Relaxed surfaces of ZnIn2S4 (I-4)

Miller indices refer to the conventional cell with roughly a = 5.5 Å, c = 11.0 Å. A slab's termination, or an adsorbate's site, needn't be the most stable one. Unless it was free, the lattice is the bulk crystal's, which may come from another functional.

A (121) slab (10 In, 20 S and 5 Zn atoms), relaxed in r2SCAN+rVV10 with the first 13 atoms held:
35
Lattice="6.7655 0 0 -0.1589 10.2637 0 0 0 26.093" pbc="T T F"
S 3.15 8.732 10.987
S 2.323 2.28 11.586
In 0 1.452 11.77
S 1.108 5.947 11.939
In 5.585 5.115 12.366
S -0.133 9.375 12.568
Zn 4.404 8.778 12.962
S 5.511 2.857 13.372
S 4.525 6.669 13.97
In 2.202 5.841 14.154
S 3.469 0.072 14.323
In 1.022 9.504 14.75
S 2.228 3.5 14.952
S 3.358 7.372 7.135
S 2.249 0.805 7.725
In 1.359 6.496 8.057
Zn 0.365 0.102 8.572
S 0.804 4.296 8.632
S -0.085 8.186 9.147
In 4.391 7.331 9.319
S 5.659 1.556 9.587
In 3.324 0.716 9.846
S 4.368 5.009 10.25
Zn 2.142 4.291 10.429
Zn -0.004 2.845 15.276
S 1.411 7.377 16.001
S 0.145 0.758 16.394
In 4.554 0.052 16.562
S 5.519 3.967 17.021
In 3.038 3.405 17.277
In 6.456 6.135 17.363
Zn 3.032 6.901 17.713
S 4.902 8.026 17.928
S 3.262 1.204 18.265
S 1.851 5.258 18.634

A (102) slab (12 In, 24 S and 6 Zn atoms), relaxed in r2SCAN+rVV10 with the first 14 atoms held:
42
Lattice="5.4588 0 0 0 15.5784 0 0 0 24.3008" pbc="T T F"
S 4.053 6.062 11.064
In 0 0.138 11.206
In 0 4.033 11.206
Zn 0 7.927 11.206
S 4.252 9.932 11.205
S 3.936 2.086 11.264
S 4.135 13.629 11.29
S 1.324 11.938 13.011
S 1.523 0.23 13.152
S 1.406 3.927 13.237
In 2.729 6.014 13.153
S 1.206 7.962 13.211
In 2.729 9.909 13.153
Zn 2.729 13.804 13.153
S 4.563 5.894 6.344
S 4.055 13.609 7.114
S 3.822 2.003 7.181
S 4.106 9.844 7.223
In 5.151 3.874 7.574
In 5.241 7.722 7.644
Zn 5.168 11.884 7.831
S 1.289 0.217 9.109
In 2.82 13.853 9.149
Zn 2.77 2.019 9.185
S 1.487 4.104 9.242
In 2.69 9.897 9.293
S 1.482 7.711 9.375
S 1.259 11.84 9.455
S 4.21 2.212 14.883
In 0.049 0.005 15.14
Zn 5.446 4.146 15.096
S 4.281 6.154 15.086
S 4.109 9.729 15.176
In 0.048 11.848 15.208
S 3.893 13.771 15.181
In 2.42 2.134 16.466
In 2.524 6.347 16.774
Zn 2.423 9.996 16.759
S 1.27 4.223 17.089
S 1.302 0.213 17.228
S 1.376 11.89 17.18
S 1.692 8.18 17.891

A (100) slab (12 In, 24 S and 6 Zn atoms), relaxed in r2SCAN+rVV10 with the first 18 atoms held:
42
Lattice="5.4588 0 0 0 11.1128 0 0 0 31.0329" pbc="T T F"
S 4.053 9.683 12.629
S 1.523 6.986 12.746
S 1.206 1.43 12.828
S 4.135 4.126 12.945
In 2.729 0 14.152
Zn 2.729 5.556 14.152
In 0 8.335 14.152
S 1.324 4.126 15.358
S 4.252 1.43 15.475
S 3.936 6.986 15.557
S 1.406 9.683 15.675
Zn 0 0 16.881
In 2.729 2.778 16.881
In 0 5.556 16.881
S 4.053 9.683 18.088
S 1.523 6.986 18.205
S 1.206 1.43 18.287
S 4.135 4.126 18.404
S 1.503 6.757 7.106
S 4.141 9.831 7.067
In 0.02 8.194 8.267
Zn 2.42 5.947 8.925
In 3.059 10.609 9.008
S 1.331 4.14 9.888
S 4.23 1.421 10.002
S 4.038 7.055 10.053
S 1.211 9.603 10.141
Zn 0.022 0.014 11.432
In 2.72 2.786 11.42
In 5.436 5.569 11.418
In 2.752 0.013 19.614
Zn 2.707 5.571 19.601
In 0.01 8.342 19.613
S 1.519 4.046 20.892
S 4.15 1.499 20.98
S 3.958 6.977 21.031
S 1.399 9.697 21.145
In 5.13 5.052 22.024
Zn 0.309 0.391 22.108
In 2.709 2.638 22.766
S 1.226 1.201 23.926
S 4.047 4.275 23.966
